Relaxed structures from a DFT study of the aqueous cleavage of the Si-Si bond of Si(SiH3)F2-SiH3 (a cluster model of silicon) by F⁻ with NH4⁺; 3 further explicit waters, its parts already together

They can include metastable forms and fragments. Learned potentials proposed many of the starting structures.

The reactants' complex (3 F, 16 H, 1 N, 3 O and 3 Si atoms, singlet), relaxed in B3LYP-D4 in a continuum of water:
26
pbc="F F F"
F -0.558 -0.311 -0.943
Si -1.788 0.603 -0.378
F -2.535 0.947 -1.811
Si -1.019 2.677 0.409
Si -3.33 -0.709 0.81
F 1.896 -0.609 1.388
N 1.481 -2.366 -0.522
O -0.572 -0.052 1.795
O 2.851 1.036 -0.385
O 2.411 -0.584 -2.549
H -1.569 2.923 1.766
H 0.464 2.681 0.473
H -1.459 3.781 -0.487
H -2.81 -2.092 0.957
H -4.632 -0.768 0.09
H -3.564 -0.119 2.151
H 1.642 -1.725 0.311
H 2.033 -3.224 -0.433
H 0.488 -2.609 -0.588
H 1.768 -1.845 -1.379
H -0.659 0.438 2.625
H 0.408 -0.234 1.674
H 2.3 1.833 -0.369
H 2.48 0.452 0.336
H 2.565 0.091 -1.839
H 1.707 -0.214 -3.102

The products' complex (3 F, 16 H, 1 N, 3 O and 3 Si atoms, singlet), relaxed in B3LYP-D4 in a continuum of water:
26
pbc="F F F"
F -1.315 1.634 -2.767
Si -0.974 0.118 -2.033
F -1.689 -0.66 -3.299
Si 1.344 0.491 -2.017
Si 0.513 2.887 1.149
F -0.678 -1.444 -1.294
N -1.62 -0.817 1.718
O 1.096 -1.479 2.059
O -1.99 0.455 -0.736
O 1.27 -2.998 -0.216
H 2.063 -0.613 -2.716
H 1.842 0.498 -0.612
H 1.768 1.771 -2.644
H 0.068 2.952 -0.263
H 0.132 1.582 1.736
H 1.986 3.047 1.211
H -1.758 -0.323 0.804
H -1.942 -0.216 2.484
H -0.606 -1.05 1.861
H -2.171 -1.681 1.723
H 1.239 -2.044 2.833
H 1.258 -2.065 1.278
H -0.133 3.981 1.918
H -2.376 1.343 -0.746
H 2.084 -2.889 -0.73
H 0.592 -2.482 -0.702

An intermediate (3 F, 16 H, 1 N, 3 O and 3 Si atoms, singlet), relaxed in B3LYP-D4 in a continuum of water:
26
pbc="F F F"
F -0.123 -1.363 0.917
Si 0.621 0.057 1.362
F 2.119 -0.555 0.627
Si 1.716 0.071 3.444
Si 0.517 1.893 -0.111
F -0.922 0.593 2.062
N -2.05 -1.383 -1.232
O -3.193 0.494 0.552
O 2.223 -1.198 -2.01
O -0.177 -0.441 -3.089
H 2.244 -1.287 3.765
H 2.89 0.988 3.388
H 0.864 0.506 4.584
H 0.585 3.152 0.686
H 1.616 1.944 -1.113
H -0.775 1.925 -0.851
H -1.508 -1.968 -0.586
H -2.75 -1.957 -1.713
H -2.522 -0.638 -0.668
H -1.39 -0.964 -1.933
H -2.417 0.595 1.145
H -3.339 1.378 0.181
H 2.982 -0.734 -2.396
H 2.241 -0.964 -1.057
H -0.164 0.516 -3.239
H 0.714 -0.659 -2.715

An intermediate (3 F, 16 H, 1 N, 3 O and 3 Si atoms, singlet), relaxed in B3LYP-D4 in a continuum of water:
26
pbc="F F F"
F 0.077 -1.85 -2.601
Si -0.545 -0.308 -2.263
F -1.041 1.289 -1.826
Si -2.745 -1.05 -1.945
Si 2.273 -0.4 3.027
F -0.013 0.259 -3.706
N -1.806 2.232 0.715
O 2.232 -2.025 -0.273
O 0.625 -0.195 -0.992
O 0.915 1.551 0.811
H -3.684 -0.247 -2.775
H -3.122 -0.836 -0.52
H -2.95 -2.487 -2.267
H 1.496 -1.084 4.145
H 3.549 -0.117 3.811
H 2.775 -1.693 2.364
H -0.803 2.069 0.96
H -1.899 2.018 -0.291
H -2.071 3.206 0.898
H -2.41 1.605 1.259
H 1.852 -2.917 -0.326
H 2.415 -1.881 0.68
H 0.722 0.58 -0.305
H 1.256 -0.975 -0.739
H 1.351 1.007 1.571
H 1.551 2.252 0.588

An intermediate (3 F, 16 H, 1 N, 3 O and 3 Si atoms, singlet), relaxed in B3LYP-D4 in a continuum of water:
26
pbc="F F F"
F 1.965 2.187 0.921
Si 1.608 1.274 -0.357
F 2.084 2.212 -1.584
Si 2.772 -0.739 -0.397
Si -0.166 -1.362 -2.853
F 0.011 1.33 -0.48
N -2.756 0.851 0.695
O -0.991 1.735 2.709
O 0.579 -0.287 1.715
O -1.344 -1.537 0.226
H 3.7 -0.707 -1.554
H 3.563 -0.799 0.858
H 1.857 -1.893 -0.494
H -0.809 -0.742 -4.095
H 1.003 -0.374 -2.758
H 0.61 -2.459 -3.582
H -2.179 1.301 1.446
H -3.723 0.736 1.014
H -2.335 -0.083 0.476
H -2.747 1.438 -0.146
H -0.55 2.58 2.532
H -0.339 1.043 2.438
H 1.039 -0.866 2.341
H -0.091 -0.855 1.258
H -1.713 -2.413 0.417
H -1.048 -1.57 -0.746
